Relaxed structures: CuAgGa4As2Te4

Hydrostatic pressure was applied to CuAgGa4As2Te4. The atoms and the lattice relaxed at each pressure.

CuAgGa4As2Te4 (C222), relaxed in PBEsol (VASP):
{"group": "C222", "cell": {"a": 5.914, "b": 18.11, "c": 5.916}, "sites": [["Ag", "2a", 0, 0, 0], ["As", "4k", 0.25, 0.25, 0.2457], ["Cu", "2c", 0, 0.5, 0.5], ["Ga", "4g", 0, 0.3258, 0], ["Ga", "4h", 0, 0.176, 0.5], ["Te", "8l", 0.2399, 0.4138, 0.7379]]}

CuAgGa4As2Te4 (C222), at 2 GPa, relaxed in HSE06 (VASP):
{"group": "C222", "cell": {"a": 5.859, "b": 18.226, "c": 5.859}, "sites": [["Ag", "2a", 0, 0, 0], ["As", "4k", 0.25, 0.25, 0.246], ["Cu", "2c", 0, 0.5, 0.5], ["Ga", "4g", 0, 0.3249, 0], ["Ga", "4h", 0, 0.1768, 0.5], ["Te", "8l", 0.2404, 0.4113, 0.7384]]}

CuAgGa4As2Te4 (C222), at 2 GPa, relaxed in PBEsol (VASP):
{"group": "C222", "cell": {"a": 5.846, "b": 17.928, "c": 5.851}, "sites": [["Ag", "2a", 0, 0, 0], ["As", "4k", 0.25, 0.25, 0.2453], ["Cu", "2c", 0, 0.5, 0.5], ["Ga", "4g", 0, 0.3259, 0], ["Ga", "4h", 0, 0.1763, 0.5], ["Te", "8l", 0.24, 0.4138, 0.7375]]}

CuAgGa4As2Te4 (C222), at 2 GPa, relaxed in r2SCAN (VASP):
{"group": "C222", "cell": {"a": 5.86, "b": 18.109, "c": 5.866}, "sites": [["Ag", "2a", 0, 0, 0], ["As", "4k", 0.25, 0.25, 0.2454], ["Cu", "2c", 0, 0.5, 0.5], ["Ga", "4g", 0, 0.3253, 0], ["Ga", "4h", 0, 0.1768, 0.5], ["Te", "8l", 0.2398, 0.4123, 0.7375]]}

CuAgGa4As2Te4 (C222), at 4 GPa, relaxed in HSE06 (VASP):
{"group": "C222", "cell": {"a": 5.799, "b": 18.058, "c": 5.801}, "sites": [["Ag", "2a", 0, 0, 0], ["As", "4k", 0.25, 0.25, 0.2456], ["Cu", "2c", 0, 0.5, 0.5], ["Ga", "4g", 0, 0.3251, 0], ["Ga", "4h", 0, 0.1769, 0.5], ["Te", "8l", 0.2404, 0.4115, 0.738]]}

CuAgGa4As2Te4 (C222), at 4 GPa, relaxed in PBEsol (VASP):
{"group": "C222", "cell": {"a": 5.788, "b": 17.768, "c": 5.792}, "sites": [["Ag", "2a", 0, 0, 0], ["As", "4k", 0.25, 0.25, 0.2448], ["Cu", "2c", 0, 0.5, 0.5], ["Ga", "4g", 0, 0.326, 0], ["Ga", "4h", 0, 0.1766, 0.5], ["Te", "8l", 0.2402, 0.4137, 0.7371]]}

CuAgGa4As2Te4 (C222), at 4 GPa, relaxed in r2SCAN (VASP):
{"group": "C222", "cell": {"a": 5.804, "b": 17.943, "c": 5.811}, "sites": [["Ag", "2a", 0, 0, 0], ["As", "4k", 0.25, 0.25, 0.2452], ["Cu", "2c", 0, 0.5, 0.5], ["Ga", "4g", 0, 0.3253, 0], ["Ga", "4h", 0, 0.1769, 0.5], ["Te", "8l", 0.2398, 0.4124, 0.7372]]}

CuAgGa4As2Te4 (C222), at 8 GPa, relaxed in HSE06 (VASP):
{"group": "C222", "cell": {"a": 5.7, "b": 17.771, "c": 5.704}, "sites": [["Ag", "2a", 0, 0, 0], ["As", "4k", 0.25, 0.25, 0.2449], ["Cu", "2c", 0, 0.5, 0.5], ["Ga", "4g", 0, 0.3254, 0], ["Ga", "4h", 0, 0.1772, 0.5], ["Te", "8l", 0.2405, 0.4119, 0.7372]]}

CuAgGa4As2Te4 (C222), at 8 GPa, relaxed in PBEsol (VASP):
{"group": "C222", "cell": {"a": 5.692, "b": 17.516, "c": 5.698}, "sites": [["Ag", "2a", 0, 0, 0], ["As", "4k", 0.25, 0.25, 0.2438], ["Cu", "2c", 0, 0.5, 0.5], ["Ga", "4g", 0, 0.3263, 0], ["Ga", "4h", 0, 0.1772, 0.5], ["Te", "8l", 0.2405, 0.4136, 0.7362]]}

CuAgGa4As2Te4 (C222), at 8 GPa, relaxed in r2SCAN (VASP):
{"group": "C222", "cell": {"a": 5.71, "b": 17.678, "c": 5.713}, "sites": [["Ag", "2a", 0, 0, 0], ["As", "4k", 0.25, 0.25, 0.2443], ["Cu", "2c", 0, 0.5, 0.5], ["Ga", "4g", 0, 0.3257, 0], ["Ga", "4h", 0, 0.1772, 0.5], ["Te", "8l", 0.24, 0.4126, 0.7365]]}
